Relaxed crystal structures

PrNi12B6 (Cmc21), relaxed in r2SCAN:
{"group": "Cmc2_1", "cell": {"a": 9.52, "b": 7.34, "c": 10.977}, "sites": [["Pr", "4a", 0, 0.1672, -0.0006], ["Ni", "4a", 0, 0.224, 0.3985], ["Ni", "4a", 0, 0.4294, 0.5831], ["Ni", "8b", 0.1325, 0.3427, 0.2243], ["Ni", "8b", 0.1328, 0.3276, 0.7633], ["Ni", "8b", 0.1333, 0.0136, 0.2426], ["Ni", "8b", 0.1819, 0.1879, 0.5616], ["Ni", "8b", 0.1904, 0.4656, 0.4314], ["B", "4a", 0, 0.1637, 0.6658], ["B", "4a", 0, 0.4871, 0.3378], ["B", "8b", 0.2059, 0.1919, 0.3771], ["B", "8b", 0.2136, 0.4625, 0.6126]]}

SrNi12B6 (R-3m), relaxed in r2SCAN:
{"group": "R-3m", "cell": {"a": 9.518, "c": 7.366}, "sites": [["Sr", "3a", 0, 0, 0], ["Ni", "18g", 0.368, 0, 0.5], ["Ni", "18h", 0.4244, 0.5756, 0.0371], ["B", "18h", 0.192, 0.808, 0.0407]]}

SrCo12B6 (R-3m), relaxed in r2SCAN:
{"group": "R-3m", "cell": {"a": 9.418, "c": 7.434}, "sites": [["Sr", "3a", 0, 0, 0], ["Co", "18g", 0.3669, 0, 0.5], ["Co", "18h", 0.4258, 0.5742, 0.0389], ["B", "18h", 0.1863, 0.8137, 0.0432]]}

Be13B6 (C2/m), relaxed in r2SCAN:
{"group": "C2/m", "cell": {"a": 5.616, "b": 9.778, "c": 5.615, "beta": 109.1}, "sites": [["Be", "2a", 0, 0, 0], ["Be", "4i", 0.132, 0, 0.3947], ["Be", "4i", 0.394, 0, 0.1317], ["Be", "8j", 0.8696, 0.1759, 0.1299], ["Be", "8j", 0.1255, 0.3334, 0.3736], ["B", "4i", 0.757, 0, 0.2417], ["B", "8j", 0.246, 0.1629, 0.2486]]}

Be12AlB6 (C2/m), relaxed in r2SCAN:
{"group": "C2/m", "cell": {"a": 5.732, "b": 9.942, "c": 5.72, "beta": 109.38}, "sites": [["Al", "2a", 0, 0, 0], ["Be", "4i", 0.1392, 0, 0.408], ["Be", "4i", 0.4072, 0, 0.1376], ["Be", "8j", 0.8671, 0.1817, 0.1369], ["Be", "8j", 0.1252, 0.3325, 0.3761], ["B", "4i", 0.7577, 0, 0.2402], ["B", "8j", 0.2453, 0.1621, 0.2494]]}

Be12SiB6 (P1), relaxed in r2SCAN:
{"group": "P1", "cell": {"a": 5.677, "b": 5.675, "c": 5.673, "alpha": 99.63, "beta": 99.59, "gamma": 119.99}, "sites": [["Si", "1a", 0.7915, 0.4576, 0.3749], ["Be", "1a", -0.0014, 0.0006, -0.0024], ["Be", "1a", 0.1324, 0.1319, 0.3949], ["Be", "1a", 0.8698, 0.8838, 0.6101], ["Be", "1a", 0.3821, 0.3961, 0.124], ["Be", "1a", 0.6067, 0.6057, 0.8682], ["Be", "1a", 0.6846, 0.026, 0.1225], ["Be", "1a", 0.0557, 0.6997, 0.1225], ["Be", "1a", 0.3054, 0.9553, 0.8693], ["Be", "1a", 0.9537, 0.302, 0.8665], ["Be", "1a", 0.4597, 0.7922, 0.3798], ["Be", "1a", 0.2204, 0.5429, 0.6344], ["Be", "1a", 0.5334, 0.2005, 0.6343], ["B", "1a", 0.7562, 0.7536, 0.244], ["B", "1a", 0.2436, 0.2437, 0.7583], ["B", "1a", 0.0813, 0.4085, 0.2488], ["B", "1a", 0.4107, 0.0837, 0.25], ["B", "1a", 0.9172, 0.5904, 0.7508], ["B", "1a", 0.5907, 0.9153, 0.7534]]}

Be12GeB6 (P1), relaxed in r2SCAN:
{"group": "P1", "cell": {"a": 5.714, "b": 5.715, "c": 5.714, "alpha": 99.69, "beta": 99.56, "gamma": 119.97}, "sites": [["Ge", "1a", 0.7907, 0.4577, 0.3756], ["Be", "1a", 1, 0.0006, 1.0027], ["Be", "1a", 0.1322, 0.132, 0.3958], ["Be", "1a", 0.8702, 0.8905, 0.6128], ["Be", "1a", 0.3798, 0.3982, 0.1189], ["Be", "1a", 0.6072, 0.6078, 0.8683], ["Be", "1a", 0.6784, 0.0203, 0.117], ["Be", "1a", 0.0583, 0.6984, 0.1204], ["Be", "1a", 0.302, 0.9539, 0.8688], ["Be", "1a", 0.9536, 0.3007, 0.8674], ["Be", "1a", 0.4586, 0.7921, 0.3791], ["Be", "1a", 0.224, 0.5435, 0.6368], ["Be", "1a", 0.5298, 0.1976, 0.637], ["B", "1a", 0.7551, 0.7602, 0.2425], ["B", "1a", 0.2439, 0.2448, 0.7575], ["B", "1a", 0.0864, 0.407, 0.2467], ["B", "1a", 0.4023, 0.0762, 0.2468], ["B", "1a", 0.9183, 0.5922, 0.7582], ["B", "1a", 0.5881, 0.9151, 0.7521]]}

Be12SiB6 (P3m1), relaxed in r2SCAN:
{"group": "P3m1", "cell": {"a": 3.281, "c": 16.179}, "sites": [["B", "1a", 0, 0, 0], ["Be", "1b", "1/3", "2/3", 0.0255], ["Be", "1c", "2/3", "1/3", 0.0758], ["Be", "1a", 0, 0, 0.1313], ["B", "1b", "1/3", "2/3", 0.1614], ["Be", "1c", "2/3", "1/3", 0.2073], ["Be", "1b", "1/3", "2/3", 0.283], ["B", "1c", "2/3", "1/3", 0.331], ["Si", "1a", 0, 0, 0.3809], ["Be", "1c", "2/3", "1/3", 0.4773], ["B", "1a", 0, 0, 0.5024], ["Be", "1b", "1/3", "2/3", 0.5468], ["Be", "1a", 0, 0, 0.6275], ["B", "1b", "1/3", "2/3", 0.6672], ["Be", "1c", "2/3", "1/3", 0.708], ["Be", "1b", "1/3", "2/3", 0.7889], ["B", "1c", "2/3", "1/3", 0.8302], ["Be", "1a", 0, 0, 0.8676], ["Be", "1c", "2/3", "1/3", 0.947]]}

Be12SiB6 (Cm), relaxed in r2SCAN:
{"group": "Cm", "cell": {"a": 14.405, "b": 3.267, "c": 6.538, "beta": 103.11}, "sites": [["Si", "2a", 0.421, 0.5, 0.2136], ["Be", "2a", 0.1643, 0, 0.0802], ["Be", "2a", 0.0724, 0.5, 0.0354], ["Be", "2a", 0.2567, 0.5, 0.1274], ["Be", "2a", 0.0788, 0, 0.7793], ["Be", "2a", 0.0866, 0, 0.3091], ["Be", "2a", 0.2536, 0, 0.8651], ["Be", "2a", 0.2544, 0, 0.3876], ["Be", "2a", 0.0855, 0.5, 0.5448], ["Be", "2a", 0.2509, 0.5, 0.6263], ["Be", "2a", 0.4171, 0, 0.9406], ["Be", "2a", 0.4194, 0, 0.4794], ["Be", "2a", 0.4143, 0.5, 0.7053], ["B", "2a", 0.0004, 0, -0.0008], ["B", "2a", 0.0012, 0, 0.5022], ["B", "2a", 0.1665, 0.5, 0.8447], ["B", "2a", 0.1683, 0.5, 0.3244], ["B", "2a", 0.3355, 0, 0.1674], ["B", "2a", 0.3329, 0, 0.6664]]}

Be12SiB6 (Cm), relaxed in PBEsol:
{"group": "Cm", "cell": {"a": 14.366, "b": 3.258, "c": 6.519, "beta": 103.1}, "sites": [["Si", "2a", 0.4211, 0.5, 0.2134], ["Be", "2a", 0.1643, 0, 0.0803], ["Be", "2a", 0.0722, 0.5, 0.0354], ["Be", "2a", 0.257, 0.5, 0.1275], ["Be", "2a", 0.0791, 0, 0.7794], ["Be", "2a", 0.0868, 0, 0.3097], ["Be", "2a", 0.2535, 0, 0.8651], ["Be", "2a", 0.2544, 0, 0.3875], ["Be", "2a", 0.0857, 0.5, 0.545], ["Be", "2a", 0.2506, 0.5, 0.6261], ["Be", "2a", 0.4171, 0, 0.9406], ["Be", "2a", 0.4195, 0, 0.4795], ["Be", "2a", 0.4145, 0.5, 0.7053], ["B", "2a", 0.0006, 0, -0.0013], ["B", "2a", 0.0013, 0, 0.5027], ["B", "2a", 0.1666, 0.5, 0.8453], ["B", "2a", 0.1683, 0.5, 0.3236], ["B", "2a", 0.3351, 0, 0.1672], ["B", "2a", 0.3329, 0, 0.6663]]}

Be12SiB6 (Cm), relaxed in r2SCAN:
{"group": "Cm", "cell": {"a": 5.668, "b": 9.838, "c": 5.698, "beta": 109.22}, "sites": [["Si", "2a", 0.1328, 0, 0.3919], ["Be", "2a", 0.9881, 0, 0.9675], ["Be", "2a", 0.847, 0, 0.5974], ["Be", "2a", 0.3925, 0, 0.1252], ["Be", "2a", 0.6053, 0, 0.8657], ["Be", "4b", 0.8684, 0.1762, 0.1225], ["Be", "4b", 0.1311, 0.1765, 0.8692], ["Be", "4b", 0.1251, 0.3324, 0.3723], ["Be", "4b", 0.8828, 0.3279, 0.6324], ["B", "2a", 0.7544, 0, 0.2401], ["B", "2a", 0.2421, 0, 0.7584], ["B", "4b", 0.2484, 0.1641, 0.2488], ["B", "4b", 0.7548, 0.1626, 0.7503]]}

Be12SiB6 (P3m1), relaxed in PBEsol:
{"group": "P3m1", "cell": {"a": 3.27, "c": 16.104}, "sites": [["B", "1a", 0, 0, 0], ["Be", "1b", "1/3", "2/3", 0.0257], ["Be", "1c", "2/3", "1/3", 0.0797], ["Be", "1a", 0, 0, 0.1338], ["B", "1b", "1/3", "2/3", 0.1597], ["Be", "1c", "2/3", "1/3", 0.2108], ["Be", "1b", "1/3", "2/3", 0.2906], ["B", "1c", "2/3", "1/3", 0.3283], ["Be", "1a", 0, 0, 0.3664], ["Be", "1c", "2/3", "1/3", 0.4452], ["B", "1a", 0, 0, 0.4963], ["Si", "1b", "1/3", "2/3", 0.5436], ["Be", "1a", 0, 0, 0.6369], ["B", "1b", "1/3", "2/3", 0.6669], ["Be", "1c", "2/3", "1/3", 0.7103], ["Be", "1b", "1/3", "2/3", 0.7907], ["B", "1c", "2/3", "1/3", 0.8311], ["Be", "1a", 0, 0, 0.8692], ["Be", "1c", "2/3", "1/3", 0.9487]]}

Be12SiB6 (Pmm2), relaxed in PBEsol:
{"group": "Pmm2", "cell": {"a": 3.269, "b": 3.267, "c": 13.938}, "sites": [["B", "1a", 0, 0, 0], ["Be", "1d", 0.5, 0.5, -0.0001], ["Be", "1b", 0, 0.5, 0.094], ["Be", "1c", 0.5, 0, 0.0952], ["B", "1d", 0.5, 0.5, 0.168], ["Be", "1b", 0, 0.5, 0.2467], ["Be", "1c", 0.5, 0, 0.2508], ["B", "1a", 0, 0, 0.3343], ["Si", "1b", 0, 0.5, 0.4191], ["Be", "1c", 0.5, 0, 0.418], ["B", "1d", 0.5, 0.5, 0.5025], ["Be", "1b", 0, 0.5, 0.5916], ["Be", "1c", 0.5, 0, 0.5875], ["B", "1a", 0, 0, 0.6687], ["Be", "1b", 0, 0.5, 0.7497], ["Be", "1c", 0.5, 0, 0.7492], ["B", "1d", 0.5, 0.5, 0.8328], ["Be", "1b", 0, 0.5, 0.9057], ["Be", "1c", 0.5, 0, 0.9054]]}

Be12SiB6 (Pmm2), relaxed in r2SCAN:
{"group": "Pmm2", "cell": {"a": 3.278, "b": 3.278, "c": 13.976}, "sites": [["B", "1a", 0, 0, 0], ["Be", "1d", 0.5, 0.5, 0.9998], ["Be", "1b", 0, 0.5, 0.0939], ["Be", "1c", 0.5, 0, 0.0949], ["B", "1d", 0.5, 0.5, 0.1679], ["Be", "1b", 0, 0.5, 0.2468], ["Be", "1c", 0.5, 0, 0.2503], ["B", "1a", 0, 0, 0.3345], ["Si", "1b", 0, 0.5, 0.4187], ["Be", "1c", 0.5, 0, 0.4185], ["B", "1d", 0.5, 0.5, 0.502], ["Be", "1b", 0, 0.5, 0.5919], ["Be", "1c", 0.5, 0, 0.5873], ["B", "1a", 0, 0, 0.6687], ["Be", "1b", 0, 0.5, 0.7499], ["Be", "1c", 0.5, 0, 0.749], ["B", "1d", 0.5, 0.5, 0.833], ["Be", "1b", 0, 0.5, 0.9058], ["Be", "1c", 0.5, 0, 0.9057]]}
